Relaxed structures: I4/mmm In(101) on P-3m1 Ag2BaS2(0001)

7 cells of In(101) on 4 of Ag2BaS2(0001), with [12-1] along [11-20]; the film is strained by −0.5% and −1.1% in the plane and +1.5% along its normal. The learned potential PET-MAD placed the film on the substrate, for up to three pairs of terminations. DFT then relaxed up to 6 Å on each side of the interface, with the rest of the substrate held and the rest of the film rigid, and the same atoms of each slab alone.

The strained slab of I4/mmm In(101) alone (In35), relaxed in r2SCAN+rVV10:
35
Lattice="8.7052 0 0 -4.3526 7.5389 0 0 0 24" pbc="T T F"
In 1.995 0.294 6.65
In 7.591 1.371 6.649
In -1.738 4.602 6.65
In 3.858 5.68 6.649
In 0.75 6.756 6.649
In 4.481 2.449 6.652
In 1.372 3.524 6.651
In 0.011 0.03 9.327
In 5.608 1.107 9.328
In 2.498 2.184 9.329
In -0.611 3.261 9.328
In 4.986 4.339 9.328
In 1.876 5.415 9.328
In -1.232 6.492 9.328
In 3.703 0.79 11.987
In 0.594 1.867 11.987
In 6.19 2.944 11.987
In 3.081 4.021 11.987
In -0.028 5.098 11.987
In -3.137 6.175 11.987
In 2.459 7.252 11.987
In 1.824 0.441 14.664
In 7.42 1.518 14.664
In 4.311 2.595 14.664
In 1.202 3.672 14.664
In -1.907 4.749 14.664
In 3.689 5.826 14.664
In 0.58 6.903 14.664
In -0.05 0.1 17.393
In 5.546 1.177 17.393
In 2.437 2.254 17.393
In -0.672 3.331 17.393
In 4.924 4.408 17.393
In 1.815 5.485 17.393
In -1.294 6.562 17.393
